Relaxed structures: C2/m Nb6C5(11-1) on Pm-3m LiTl(100)

4 cells of Nb6C5(11-1) on 11 of LiTl(100), with [011] along [013]; the film is strained by +0.4% and −2.4% in the plane and +0.7% along its normal. The learned potential PET-MAD placed the film on the substrate, for up to three pairs of terminations. DFT then relaxed up to 6 Å on each side of the interface, with the rest of the substrate held and the rest of the film rigid, and the same atoms of each slab alone.

The interface (60 C, 44 Li, 72 Nb and 44 Tl atoms), relaxed in r2SCAN+rVV10:
220
Lattice="3.4298 10.2893 0 -10.2893 6.8595 0 0 0 38.4" pbc="T T F"
Tl -1.715 1.702 7.057
Tl -5.145 5.132 7.057
Tl -1.715 5.132 7.057
Tl -8.575 8.562 7.057
Tl -5.145 8.562 7.057
Tl -1.715 8.562 7.057
Tl 1.715 8.562 7.057
Tl -8.575 11.991 7.057
Tl -5.145 11.991 7.057
Tl -1.715 11.991 7.057
Tl -5.145 15.421 7.057
Li -3.428 3.425 8.928
Li 0.002 3.425 8.928
Li -6.858 6.855 8.928
Li -3.428 6.855 8.928
Li 0.002 6.855 8.928
Li -6.858 10.285 8.928
Li -3.428 10.285 8.928
Li 0.002 10.285 8.928
Li -6.858 13.714 8.928
Li -3.428 13.714 8.928
Li -6.858 17.144 8.928
Tl -1.719 1.711 10.498
Tl -5.149 5.141 10.498
Tl -1.719 5.141 10.498
Tl 1.71 5.141 10.498
Tl -8.579 8.57 10.498
Tl -5.149 8.57 10.498
Tl -1.719 8.57 10.498
Tl 1.71 8.57 10.498
Tl -5.149 12 10.498
Tl -1.719 12 10.498
Tl -5.149 15.43 10.498
Li 0 0 12.207
Li -3.43 3.43 12.207
Li 0 3.43 12.207
Li -6.859 6.859 12.207
Li -3.43 6.859 12.207
Li 0 6.859 12.207
Li -6.859 10.289 12.207
Li -3.43 10.289 12.207
Li 0 10.289 12.207
Li -6.859 13.719 12.207
Li -3.43 13.719 12.207
Tl -1.715 1.715 13.922
Tl -5.145 5.145 13.922
Tl -1.715 5.145 13.922
Tl 1.715 5.145 13.922
Tl -8.574 8.574 13.922
Tl -5.145 8.574 13.922
Tl -1.715 8.574 13.922
Tl 1.715 8.574 13.922
Tl -5.145 12.004 13.922
Tl -1.715 12.004 13.922
Tl -5.145 15.434 13.922
Li -6.964 13.729 15.45
Li -6.809 10.25 15.521
Li -3.63 3.345 15.61
Li -10.193 6.796 15.613
Li -3.266 7.075 15.553
Li -3.67 10.109 15.569
Li -3.434 13.925 15.557
Li -0.033 6.667 15.684
Li 0.157 3.297 15.915
Li -7.185 6.969 15.947
Li 0.316 10.779 15.896
Tl -1.344 8.93 16.938
Tl -4.972 5.681 17.086
Tl -5.372 12.357 17.082
Tl -1.95 4.819 17.168
Tl 1.751 8.378 17.164
Tl -2.442 11.765 17.259
Tl -4.923 8.832 18.018
Tl -5.523 15.611 18.023
Li 2.303 10.861 18.21
Tl 0.732 5.566 18.27
Li -7.239 10.735 18.29
Li -3.136 14.142 18.337
Tl -3.365 2.322 18.366
Li -2.488 7.136 18.408
Tl -8.749 8.428 18.616
Li -0.975 3.131 19.5
Li -6.389 6.514 19.527
Li 0.323 8.262 19.521
Li -7.091 13.38 19.484
Li -3.904 4.827 19.585
Li -2.114 9.929 19.554
Li -4.68 11.552 19.61
C -0.744 1.084 20.132
C -5.939 4.519 20.135
C -1.685 7.937 20.114
C -6.75 11.363 20.149
Nb -1.165 5.981 20.829
Nb -6.318 9.389 20.822
Nb -2.003 12.835 20.818
Nb -7.137 16.281 20.798
Nb -3.687 7.666 20.906
Nb -8.791 11.095 20.882
Nb 0.646 11.098 20.877
Nb -4.525 14.511 20.89
C -0.619 3.968 21.382
C -3.184 5.695 21.391
C -5.795 7.388 21.392
C -8.313 9.137 21.441
C 1.124 9.12 21.361
C -1.474 10.823 21.366
C -4.028 12.55 21.388
C -6.635 14.251 21.386
Nb -0.158 1.917 21.943
Nb -1.032 8.774 21.93
Nb -5.332 5.34 21.951
Nb -6.168 12.194 21.952
Nb -2.652 3.734 22.218
Nb -7.811 7.169 22.225
Nb 1.639 7.166 22.209
Nb -3.511 10.588 22.226
C -2.239 1.636 22.74
C -4.824 3.325 22.746
C -9.97 6.758 22.742
C -0.54 6.76 22.745
C -7.395 5.061 22.752
C -3.101 8.494 22.754
C -5.678 10.19 22.762
C -8.241 11.931 22.753
Nb -0.04 4.813 23.428
Nb -5.194 8.237 23.439
Nb -0.897 11.665 23.426
Nb -6.049 15.098 23.428
Nb -2.546 6.517 23.465
Nb 1.744 9.946 23.454
Nb -7.684 9.957 23.476
Nb -3.397 13.374 23.465
C -2.167 4.436 24.124
C -7.314 7.867 24.131
C 2.119 7.87 24.119
C -3.02 11.296 24.128
Nb -1.779 2.347 24.817
Nb -6.928 5.777 24.823
Nb -2.638 9.209 24.823
Nb -7.784 12.643 24.823
Nb -4.282 4.072 24.855
Nb -9.429 7.502 24.858
Nb 0.003 7.504 24.852
Nb -5.137 10.934 24.864
C 0.494 5.551 25.484
C -2.083 7.233 25.503
C -4.649 8.979 25.487
C -7.227 10.667 25.509
C 2.201 10.661 25.498
C -0.361 12.408 25.481
C -2.942 14.092 25.503
C -5.509 15.837 25.485
Nb -1.636 5.176 26.044
Nb -6.78 8.606 26.044
Nb 2.652 8.606 26.044
Nb -2.493 12.036 26.044
Nb 0.993 3.558 26.279
Nb -4.152 6.987 26.279
Nb 0.135 10.417 26.279
Nb -5.009 13.847 26.279
C -1.15 3.162 26.839
C -3.716 4.907 26.819
C -6.295 6.592 26.839
C -8.861 8.337 26.819
C 0.571 8.337 26.819
C -2.007 10.021 26.839
C -4.574 11.767 26.819
C -7.152 13.451 26.839
Nb -0.657 1.188 27.497
Nb -3.19 2.918 27.531
Nb -5.802 4.617 27.497
Nb -8.335 6.348 27.531
Nb 1.097 6.348 27.531
Nb -1.514 8.047 27.497
Nb -4.047 9.778 27.531
Nb -6.659 11.477 27.497
C -3.629 7.696 28.209
C -8.774 11.126 28.209
C 0.658 11.126 28.209
C -4.486 14.556 28.209
Nb -0.608 3.922 28.85
Nb -3.233 5.611 28.844
Nb -5.752 7.351 28.85
Nb -8.377 9.041 28.844
Nb 1.055 9.041 28.844
Nb -1.465 10.781 28.85
Nb -4.09 12.471 28.844
Nb -6.61 14.211 28.85
C -0.123 1.925 29.554
C -2.714 3.618 29.565
C -5.268 5.355 29.554
C -7.859 7.048 29.565
C 1.573 7.048 29.565
C -0.98 8.785 29.554
C -3.571 10.478 29.565
C -6.125 12.214 29.554
Nb -2.281 1.529 30.125
Nb -7.426 4.959 30.125
Nb -3.138 8.388 30.125
Nb -8.283 11.818 30.125
Nb -4.819 3.297 30.215
Nb -9.964 6.727 30.215
Nb -0.532 6.727 30.215
Nb -5.677 10.156 30.215
C -0.031 4.737 30.97
C -2.587 6.442 30.974
C -5.176 8.167 30.97
C -7.732 9.872 30.974
C 1.7 9.872 30.974
C -0.889 11.597 30.97
C -3.445 13.302 30.974
C -6.034 15.026 30.97
Nb 0.487 2.741 31.392
Nb -2.087 4.462 31.353
Nb -4.658 6.171 31.392
Nb -7.232 7.892 31.353
Nb 2.2 7.892 31.353
Nb -0.371 9.601 31.392
Nb -2.945 11.322 31.353
Nb -5.515 13.03 31.392

The strained slab of C2/m Nb6C5(11-1) alone (60 C and 72 Nb atoms), relaxed in r2SCAN+rVV10:
132
Lattice="3.4298 10.2893 0 -10.2893 6.8595 0 0 0 25.6" pbc="T T F"
C -0.886 0.957 7.19
C -6.031 4.387 7.19
C -1.744 7.817 7.19
C -6.888 11.246 7.19
Nb -1.194 5.96 7.899
Nb -3.678 7.621 7.948
Nb -6.338 9.39 7.899
Nb 3.093 9.39 7.899
Nb -8.822 11.051 7.948
Nb 0.609 11.051 7.948
Nb -2.051 12.819 7.899
Nb -4.535 14.481 7.948
C -0.66 3.945 8.345
C -5.805 7.374 8.345
C -1.517 10.804 8.345
C -6.662 14.234 8.345
C -3.187 5.677 8.454
C -8.332 9.107 8.454
C 1.1 9.107 8.454
C -4.045 12.536 8.454
Nb -0.22 1.878 8.887
Nb -5.365 5.307 8.887
Nb -1.078 8.737 8.887
Nb -6.222 12.167 8.887
Nb -2.666 3.705 9.241
Nb -7.811 7.135 9.241
Nb 1.621 7.135 9.241
Nb -3.524 10.565 9.241
C -2.253 1.616 9.777
C -4.84 3.311 9.782
C -7.397 5.046 9.777
C -9.985 6.741 9.782
C -0.553 6.741 9.782
C -3.11 8.476 9.777
C -5.698 10.171 9.782
C -8.255 11.906 9.777
Nb -0.059 4.774 10.483
Nb -2.567 6.496 10.508
Nb -5.204 8.203 10.483
Nb -7.712 9.926 10.508
Nb 1.72 9.926 10.508
Nb -0.916 11.633 10.483
Nb -3.424 13.355 10.508
Nb -6.061 15.063 10.483
C -2.183 4.407 11.145
C -7.328 7.837 11.145
C 2.104 7.837 11.145
C -3.041 11.267 11.145
Nb -1.794 2.326 11.844
Nb -6.939 5.756 11.844
Nb -2.652 9.185 11.844
Nb -7.796 12.615 11.844
Nb -4.297 4.052 11.885
Nb -9.442 7.482 11.885
Nb -0.01 7.482 11.885
Nb -5.155 10.912 11.885
C 0.485 5.534 12.515
C -2.092 7.214 12.538
C -4.659 8.963 12.515
C -7.236 10.644 12.538
C 2.196 10.644 12.538
C -0.372 12.393 12.515
C -2.949 14.073 12.538
C -5.517 15.823 12.515
Nb -1.646 5.157 13.072
Nb -6.791 8.587 13.072
Nb 2.641 8.587 13.072
Nb -2.504 12.016 13.072
Nb 0.982 3.539 13.307
Nb -4.162 6.968 13.307
Nb 0.125 10.398 13.307
Nb -5.02 13.828 13.307
C -3.727 4.888 13.846
C -8.872 8.318 13.846
C 0.56 8.318 13.846
C -4.585 11.748 13.846
C -1.161 3.143 13.867
C -6.305 6.573 13.867
C -2.018 10.002 13.867
C -7.163 13.432 13.867
Nb -0.668 1.169 14.525
Nb -5.812 4.598 14.525
Nb -1.525 8.028 14.525
Nb -6.67 11.458 14.525
Nb -3.2 2.899 14.559
Nb -8.345 6.329 14.559
Nb 1.087 6.329 14.559
Nb -4.058 9.759 14.559
C -3.64 7.677 15.236
C -8.784 11.107 15.236
C 0.648 11.107 15.236
C -4.497 14.537 15.236
Nb -0.618 3.903 15.878
Nb -3.243 5.592 15.872
Nb -5.763 7.332 15.878
Nb -8.388 9.022 15.872
Nb 1.044 9.022 15.872
Nb -1.476 10.762 15.878
Nb -4.101 12.452 15.872
Nb -6.621 14.192 15.878
C -0.134 1.906 16.582
C -2.725 3.599 16.593
C -5.278 5.336 16.582
C -7.869 7.029 16.593
C 1.563 7.029 16.593
C -0.991 8.766 16.582
C -3.582 10.459 16.593
C -6.136 12.195 16.582
Nb -4.83 3.278 17.243
Nb -9.975 6.708 17.243
Nb -0.543 6.708 17.243
Nb -3.149 8.369 17.153
Nb -5.688 10.137 17.243
Nb -8.294 11.799 17.153
Nb 1.138 11.799 17.153
Nb -4.006 15.229 17.153
C -0.042 4.718 17.998
C -2.598 6.423 18.002
C -5.187 8.148 17.998
C -7.743 9.853 18.002
C 1.689 9.853 18.002
C -0.899 11.578 17.998
C -3.455 13.283 18.002
C -6.044 15.007 17.998
Nb 0.476 2.722 18.42
Nb -2.098 4.443 18.381
Nb -4.669 6.152 18.42
Nb -7.243 7.873 18.381
Nb 2.189 7.873 18.381
Nb -0.381 9.582 18.42
Nb -2.955 11.303 18.381
Nb -5.526 13.011 18.42

The interface (60 C, 44 Li, 72 Nb and 44 Tl atoms), relaxed in r2SCAN+rVV10:
220
Lattice="3.4298 10.2893 0 -10.2893 6.8595 0 0 0 38.4" pbc="T T F"
Tl -1.715 1.702 6.796
Tl -5.145 5.132 6.796
Tl -1.715 5.132 6.796
Tl -8.575 8.562 6.796
Tl -5.145 8.562 6.796
Tl -1.715 8.562 6.796
Tl 1.715 8.562 6.796
Tl -8.575 11.991 6.796
Tl -5.145 11.991 6.796
Tl -1.715 11.991 6.796
Tl -5.145 15.421 6.796
Li -3.428 3.425 8.668
Li 0.002 3.425 8.668
Li -6.858 6.855 8.668
Li -3.428 6.855 8.668
Li 0.002 6.855 8.668
Li -6.858 10.285 8.668
Li -3.428 10.285 8.668
Li 0.002 10.285 8.668
Li -6.858 13.714 8.668
Li -3.428 13.714 8.668
Li -6.858 17.144 8.668
Tl -1.719 1.711 10.237
Tl -5.149 5.141 10.237
Tl -1.719 5.141 10.237
Tl 1.71 5.141 10.237
Tl -8.579 8.57 10.237
Tl -5.149 8.57 10.237
Tl -1.719 8.57 10.237
Tl 1.71 8.57 10.237
Tl -5.149 12 10.237
Tl -1.719 12 10.237
Tl -5.149 15.43 10.237
Li 0 0 11.946
Li -3.43 3.43 11.946
Li 0 3.43 11.946
Li -6.859 6.859 11.946
Li -3.43 6.859 11.946
Li 0 6.859 11.946
Li -6.859 10.289 11.946
Li -3.43 10.289 11.946
Li 0 10.289 11.946
Li -6.859 13.719 11.946
Li -3.43 13.719 11.946
Tl -1.715 1.715 13.661
Tl -5.145 5.145 13.661
Tl -1.715 5.145 13.661
Tl 1.715 5.145 13.661
Tl -8.574 8.574 13.661
Tl -5.145 8.574 13.661
Tl -1.715 8.574 13.661
Tl 1.715 8.574 13.661
Tl -5.145 12.004 13.661
Tl -1.715 12.004 13.661
Tl -5.145 15.434 13.661
Li 0.149 3.478 14.977
Li 0.114 10.462 15.049
Li 3.277 10.16 15.28
Li -3.345 13.682 15.25
Li -3.186 7.002 15.402
Li -7.163 10.438 15.441
Li -0.051 6.31 15.523
Li -6.793 7.185 15.636
Li -3.724 3.018 15.673
Li -4.448 9.724 15.919
Li -7.461 13.816 16.017
Tl -4.978 5.34 16.771
Tl -9.124 8.459 16.847
Li -1.987 10.248 16.766
Tl -5.268 12.234 16.804
Li -1.316 3.078 16.937
Tl 0.361 8.531 16.897
Tl 1.172 4.56 17.712
Tl -1.767 5.732 17.738
Li -4.795 14.798 17.666
Tl 0.419 11.431 17.918
Tl -2.447 12.84 17.903
Tl 3.081 9.275 17.969
Tl -6.502 9.4 17.962
Tl -3.775 8.073 18.052
Li -3.362 3.584 18.981
Li -8.291 6.879 19.038
Li 1.017 6.902 19.033
Li -4.11 10.533 18.966
Li -6.749 12.086 19.039
Li -0.58 1.636 19.076
Li -1.382 8.49 19.066
Li -5.916 5.098 19.19
Nb -8.399 9.649 20.319
Nb 1.04 9.627 20.321
Nb -0.69 4.467 20.351
Nb -3.258 6.213 20.356
Nb -5.798 7.907 20.407
Nb -1.535 11.327 20.367
Nb -4.12 13.087 20.372
Nb -6.652 14.765 20.426
C -0.147 2.53 20.857
C -2.726 4.234 20.87
C -5.282 5.959 20.904
C -7.855 7.688 20.886
C 1.581 7.67 20.881
C -0.998 9.382 20.867
C -3.58 11.117 20.878
C -6.153 12.812 20.871
Nb -2.245 2.21 21.526
Nb -3.091 9.078 21.536
Nb -7.379 5.66 21.592
Nb -8.246 12.507 21.569
Nb -4.774 3.989 21.702
Nb -9.913 7.426 21.692
Nb -0.485 7.416 21.692
Nb -5.632 10.854 21.69
C -0.071 5.324 22.212
C -5.202 8.764 22.238
C -7.794 10.44 22.241
C 1.642 10.437 22.239
C -0.924 12.182 22.22
C -2.642 7.012 22.255
C -3.501 13.875 22.274
C -6.064 15.629 22.254
Nb 0.473 3.346 22.941
Nb -2.146 5.039 22.927
Nb -7.293 8.486 22.937
Nb 2.14 8.477 22.938
Nb -0.375 10.202 22.944
Nb -3.005 11.906 22.933
Nb -4.663 6.776 22.968
Nb -5.528 13.633 22.974
C -4.274 4.688 23.62
C -9.426 8.126 23.615
C 0.007 8.122 23.614
C -5.135 11.549 23.616
Nb -1.243 0.899 24.346
Nb -3.874 2.609 24.31
Nb -9.017 6.047 24.316
Nb 0.415 6.042 24.307
Nb -2.097 7.759 24.346
Nb -4.729 9.473 24.311
Nb -7.247 11.192 24.346
Nb -6.385 4.328 24.353
C 0.95 4.055 24.984
C -1.608 5.798 24.973
C -4.189 7.489 24.994
C -6.752 9.233 24.978
C 2.677 9.233 24.979
C 0.096 10.917 24.984
C -2.463 12.658 24.977
C -5.048 14.347 24.994
Nb -3.745 5.421 25.532
Nb -8.889 8.851 25.532
Nb 0.543 8.851 25.532
Nb -4.602 12.28 25.532
Nb -1.116 3.803 25.767
Nb -6.261 7.232 25.767
Nb -1.974 10.662 25.767
Nb -7.118 14.092 25.767
C -0.666 1.741 26.319
C -3.243 3.429 26.337
C -5.81 5.171 26.319
C -8.387 6.859 26.337
C 1.045 6.859 26.337
C -1.523 8.601 26.319
C -4.1 10.289 26.337
C -6.668 12.03 26.319
Nb 1.522 4.885 26.97
Nb -0.978 6.607 27.012
Nb -3.623 8.315 26.97
Nb -6.123 10.036 27.012
Nb 3.309 10.036 27.012
Nb 0.664 11.745 26.97
Nb -1.836 13.466 27.012
Nb -4.48 15.175 26.97
C -0.582 4.531 27.699
C -5.726 7.961 27.699
C -1.439 11.391 27.699
C -6.584 14.82 27.699
Nb -0.193 2.441 28.316
Nb -5.337 5.871 28.316
Nb -1.05 9.301 28.316
Nb -6.195 12.73 28.316
Nb -2.697 4.155 28.369
Nb -7.842 7.585 28.369
Nb 1.59 7.585 28.369
Nb -3.555 11.014 28.369
C -2.209 2.184 29.066
C -4.799 3.888 29.075
C -7.354 5.614 29.066
C -9.943 7.318 29.075
C -0.512 7.318 29.075
C -3.067 9.044 29.066
C -5.656 10.748 29.075
C -8.211 12.474 29.066
Nb -0.096 5.212 29.601
Nb -5.24 8.641 29.601
Nb -0.953 12.071 29.601
Nb -6.098 15.501 29.601
Nb -2.564 7.036 29.962
Nb -7.709 10.465 29.962
Nb 1.723 10.465 29.962
Nb -3.421 13.895 29.962
C 0.432 3.264 30.422
C -4.712 6.694 30.422
C -0.425 10.124 30.422
C -5.57 13.553 30.422
C -2.113 4.981 30.486
C -7.258 8.41 30.486
C 2.174 8.41 30.486
C -2.971 11.84 30.486
Nb -1.57 2.959 30.94
Nb -4.25 4.736 30.907
Nb -6.715 6.389 30.94
Nb -9.395 8.165 30.907
Nb 0.037 8.165 30.907
Nb -2.428 9.819 30.94
Nb -5.107 11.595 30.907
Nb -7.572 13.248 30.94
C -1.041 1.083 31.661
C -6.185 4.513 31.661
C -1.898 7.943 31.661
C -7.043 11.373 31.661

The strained slab of C2/m Nb6C5(11-1) alone (60 C and 72 Nb atoms), relaxed in r2SCAN+rVV10:
132
Lattice="3.4298 10.2893 0 -10.2893 6.8595 0 0 0 25.6" pbc="T T F"
Nb -0.674 4.47 7.216
Nb -3.24 6.192 7.175
Nb -5.818 7.9 7.216
Nb -8.384 9.621 7.175
Nb 1.048 9.621 7.175
Nb -1.531 11.33 7.216
Nb -4.097 13.051 7.175
Nb -6.676 14.759 7.216
C -0.154 2.494 7.552
C -2.737 4.211 7.574
C -5.298 5.924 7.552
C -7.882 7.641 7.574
C 1.55 7.641 7.574
C -1.011 9.354 7.552
C -3.595 11.071 7.574
C -6.156 12.783 7.552
Nb -2.249 2.196 8.297
Nb -7.393 5.625 8.297
Nb -3.106 9.055 8.297
Nb -8.251 12.485 8.297
Nb -4.782 3.974 8.441
Nb -9.927 7.403 8.441
Nb -0.495 7.403 8.441
Nb -5.64 10.833 8.441
C -0.062 5.318 9.007
C -2.644 6.997 9.035
C -5.207 8.748 9.007
C -7.789 10.427 9.035
C 1.643 10.427 9.035
C -0.92 12.177 9.007
C -3.502 13.856 9.035
C -6.064 15.607 9.007
Nb 0.474 3.322 9.722
Nb -2.148 5.017 9.7
Nb -4.671 6.752 9.722
Nb -7.293 8.447 9.7
Nb 2.139 8.447 9.7
Nb -0.384 10.182 9.722
Nb -3.006 11.877 9.7
Nb -5.528 13.611 9.722
C -4.285 4.669 10.367
C -9.43 8.098 10.367
C 0.002 8.098 10.367
C -5.143 11.528 10.367
Nb -1.25 0.876 11.097
Nb -6.395 4.306 11.097
Nb 0.403 6.014 11.055
Nb -2.108 7.736 11.097
Nb -4.742 9.443 11.055
Nb -7.252 11.165 11.097
Nb -0.454 12.873 11.055
Nb -5.599 16.303 11.055
C 0.948 4.033 11.749
C -1.618 5.779 11.736
C -4.196 7.463 11.749
C -6.763 9.209 11.736
C 2.669 9.209 11.736
C 0.091 10.893 11.749
C -2.476 12.639 11.736
C -5.054 14.323 11.749
Nb -3.754 5.396 12.289
Nb -8.899 8.826 12.289
Nb 0.533 8.826 12.289
Nb -4.611 12.256 12.289
Nb -1.126 3.778 12.524
Nb -6.27 7.208 12.524
Nb -1.983 10.638 12.524
Nb -7.128 14.068 12.524
C -0.675 1.717 13.076
C -3.252 3.405 13.094
C -5.82 5.147 13.076
C -8.397 6.835 13.094
C 1.035 6.835 13.094
C -1.532 8.576 13.076
C -4.109 10.264 13.094
C -6.677 12.006 13.076
Nb 1.512 4.861 13.727
Nb -3.632 8.291 13.727
Nb 0.655 11.72 13.727
Nb -4.49 15.15 13.727
Nb -0.988 6.582 13.769
Nb -6.132 10.012 13.769
Nb 3.299 10.012 13.769
Nb -1.845 13.442 13.769
C -0.591 4.507 14.457
C -5.736 7.936 14.457
C -1.449 11.366 14.457
C -6.593 14.796 14.457
Nb -0.202 2.417 15.073
Nb -2.707 4.131 15.127
Nb -5.347 5.847 15.073
Nb -7.851 7.56 15.127
Nb 1.581 7.56 15.127
Nb -1.059 9.276 15.073
Nb -3.564 10.99 15.127
Nb -6.204 12.706 15.073
C -2.219 2.16 15.823
C -4.808 3.864 15.833
C -7.363 5.59 15.823
C -9.953 7.294 15.833
C -0.521 7.294 15.833
C -3.076 9.02 15.823
C -5.666 10.723 15.833
C -8.221 12.449 15.823
Nb -0.105 5.187 16.358
Nb -5.25 8.617 16.358
Nb -0.963 12.047 16.358
Nb -6.107 15.476 16.358
Nb -2.573 7.011 16.72
Nb -7.718 10.441 16.72
Nb 1.714 10.441 16.72
Nb -3.431 13.871 16.72
C 0.423 3.24 17.18
C -2.122 4.956 17.244
C -4.722 6.67 17.18
C -7.267 8.386 17.244
C 2.165 8.386 17.244
C -0.435 10.099 17.18
C -2.98 11.816 17.244
C -5.579 13.529 17.18
Nb -1.58 2.935 17.698
Nb -4.259 4.711 17.665
Nb -6.724 6.364 17.698
Nb -9.404 8.141 17.665
Nb 0.028 8.141 17.665
Nb -2.437 9.794 17.698
Nb -5.117 11.571 17.665
Nb -7.582 13.224 17.698
C -1.05 1.059 18.418
C -6.195 4.489 18.418
C -1.907 7.918 18.418
C -7.052 11.348 18.418

The interface (60 C, 44 Li, 72 Nb and 44 Tl atoms), relaxed in r2SCAN+rVV10:
220
Lattice="3.4298 10.2893 0 -10.2893 6.8595 0 0 0 38.4" pbc="T T F"
Li -3.439 3.428 6.597
Li -0.009 3.428 6.597
Li -6.869 6.858 6.597
Li -3.439 6.858 6.597
Li -0.01 6.858 6.597
Li -6.869 10.287 6.597
Li -3.439 10.287 6.597
Li -0.01 10.287 6.597
Li 3.42 10.287 6.597
Li -6.869 13.717 6.597
Li -3.439 13.717 6.597
Tl -1.722 1.714 8.065
Tl -5.152 5.144 8.065
Tl -1.722 5.144 8.065
Tl 1.707 5.144 8.065
Tl -8.582 8.574 8.065
Tl -5.152 8.574 8.065
Tl -1.722 8.574 8.065
Tl 1.707 8.574 8.065
Tl -5.152 12.004 8.065
Tl -1.722 12.004 8.065
Tl -5.152 15.433 8.065
Li -0.002 0.002 9.777
Li -3.431 3.432 9.777
Li -0.002 3.432 9.777
Li -6.861 6.862 9.777
Li -3.431 6.862 9.777
Li -0.002 6.862 9.777
Li -6.861 10.291 9.777
Li -3.431 10.291 9.777
Li -0.002 10.291 9.777
Li -6.861 13.721 9.777
Li -3.431 13.721 9.777
Tl -1.715 1.715 11.437
Tl -5.145 5.145 11.437
Tl -1.715 5.145 11.437
Tl 1.715 5.145 11.437
Tl -8.574 8.574 11.437
Tl -5.145 8.574 11.437
Tl -1.715 8.574 11.437
Tl 1.715 8.574 11.437
Tl -5.145 12.004 11.437
Tl -1.715 12.004 11.437
Tl -5.145 15.434 11.437
Li 0 0 13.152
Li -3.43 3.43 13.152
Li 0 3.43 13.152
Li -6.859 6.859 13.152
Li -3.43 6.859 13.152
Li 0 6.859 13.152
Li -6.859 10.289 13.152
Li -3.43 10.289 13.152
Li 0 10.289 13.152
Li -6.859 13.719 13.152
Li -3.43 13.719 13.152
Tl 1.666 8.546 14.709
Tl -1.807 5.177 14.774
Tl -1.742 8.51 14.841
Tl -1.874 1.729 14.898
Tl -5.126 8.637 14.895
Tl -8.529 11.967 14.869
Tl -5.109 11.993 14.886
Tl -1.712 12.079 14.873
Tl -4.982 15.347 14.869
Tl -8.472 8.642 14.966
Tl -5.054 4.949 15.132
Li -0.216 3.437 16.222
Li -6.898 17.02 16.156
Li -0.065 6.968 16.45
Li -3.242 10.268 16.415
Li -6.919 13.781 16.429
Li -6.711 6.858 16.518
Li 0.107 10.171 16.517
Li -3.188 6.669 16.875
Li -6.697 10.489 16.97
Li -3.515 13.579 17.132
Li -4.004 2.761 17.474
Tl 1.102 4.954 17.943
Tl -5.342 15.695 17.992
Tl -1.008 1.489 18.095
Tl -4.958 8.579 18.086
Tl -1.265 8.692 18.395
Tl -5.226 5.55 18.659
Tl -2.153 4.416 18.842
Tl 1.809 8.059 18.796
Tl -8.183 8.658 18.819
Tl -5.838 12.638 18.823
Tl -2.799 11.325 18.932
Nb -10.035 6.79 20.525
Nb -0.598 6.769 20.529
Nb -2.325 1.654 20.636
Nb -4.874 3.37 20.575
Nb -7.476 5.058 20.614
Nb -3.177 8.498 20.609
Nb -5.706 10.222 20.556
Nb -8.301 11.944 20.649
C -0.04 4.832 21.123
C -2.619 6.569 21.112
C -5.214 8.263 21.122
C -7.741 10.019 21.122
C 1.655 10.009 21.112
C -0.912 11.701 21.088
C -3.476 13.448 21.134
C -6.072 15.137 21.134
Nb -0.45 9.666 21.743
Nb 0.421 2.805 21.754
Nb -4.727 6.252 21.762
Nb -5.576 13.125 21.81
Nb -2.097 4.593 21.928
Nb -7.248 8.03 21.916
Nb 2.181 8.033 21.922
Nb -2.974 11.461 21.937
C -1.678 2.511 22.47
C -4.258 4.199 22.48
C -6.827 5.947 22.459
C -9.413 7.625 22.459
C 0.018 7.622 22.458
C -2.541 9.372 22.458
C -5.119 11.058 22.48
C -7.679 12.81 22.489
Nb 0.518 5.675 23.172
Nb -1.989 7.395 23.182
Nb -4.623 9.099 23.173
Nb -7.131 10.828 23.204
Nb 2.294 10.828 23.189
Nb -0.343 12.522 23.179
Nb -2.843 14.26 23.19
Nb -5.484 15.971 23.168
C -1.603 5.312 23.849
C -6.756 8.743 23.844
C 2.677 8.749 23.85
C -2.461 12.177 23.861
Nb -1.203 3.232 24.543
Nb -6.35 6.666 24.54
Nb -2.06 10.093 24.536
Nb -7.208 13.526 24.549
Nb -3.714 4.964 24.577
Nb -8.861 8.392 24.579
Nb 0.569 8.389 24.58
Nb -4.567 11.82 24.582
C -0.662 1.25 25.222
C -3.226 2.998 25.205
C -5.807 4.682 25.225
C -8.37 6.429 25.206
C 1.06 6.43 25.21
C -1.522 8.109 25.22
C -4.083 9.855 25.206
C -6.663 11.542 25.227
Nb -1.074 6.046 25.765
Nb -6.219 9.476 25.765
Nb -1.932 12.905 25.765
Nb -7.076 16.335 25.765
Nb -3.591 7.857 26
Nb -8.735 11.287 26
Nb 0.697 11.287 26
Nb -4.448 14.717 26
C -0.572 4.054 26.57
C -3.14 5.796 26.553
C -5.717 7.484 26.57
C -8.284 9.226 26.553
C 1.147 9.226 26.553
C -1.43 10.914 26.57
C -3.997 12.655 26.553
C -6.574 14.344 26.57
Nb -0.095 2.081 27.203
Nb -2.595 3.802 27.246
Nb -5.24 5.51 27.203
Nb -7.74 7.232 27.246
Nb 1.692 7.232 27.246
Nb -0.953 8.94 27.203
Nb -3.453 10.661 27.246
Nb -6.097 12.37 27.203
C -2.199 1.726 27.933
C -7.343 5.156 27.933
C -3.056 8.586 27.933
C -8.201 12.016 27.933
Nb -2.667 6.496 28.55
Nb -7.812 9.926 28.55
Nb 1.62 9.926 28.55
Nb -3.524 13.355 28.55
Nb -0.027 4.78 28.603
Nb -5.171 8.21 28.603
Nb -0.884 11.64 28.603
Nb -6.029 15.069 28.603
C 0.461 2.809 29.299
C -2.128 4.513 29.309
C -4.684 6.239 29.299
C -7.273 7.943 29.309
C 2.159 7.943 29.309
C -0.396 9.669 29.299
C -2.986 11.373 29.309
C -5.541 13.099 29.299
Nb -1.713 2.407 29.834
Nb -6.857 5.837 29.834
Nb -2.57 9.266 29.834
Nb -7.715 12.696 29.834
Nb -4.181 4.231 30.196
Nb -9.325 7.661 30.196
Nb 0.106 7.661 30.196
Nb -5.038 11.09 30.196
C 0.557 5.606 30.72
C -2.042 7.319 30.656
C -4.587 9.035 30.72
C -7.187 10.749 30.656
C 2.245 10.749 30.656
C -0.3 12.465 30.72
C -2.9 14.178 30.656
C -5.445 15.895 30.72
Nb -1.58 5.361 31.141
Nb -6.724 8.79 31.141
Nb 2.707 8.79 31.141
Nb -2.437 12.22 31.141
Nb 1.1 3.584 31.174
Nb -4.044 7.014 31.174
Nb 0.243 10.444 31.174
Nb -4.902 13.873 31.174
C -3.515 5.138 31.895
C -8.66 8.568 31.895
C 0.772 8.568 31.895
C -4.372 11.998 31.895
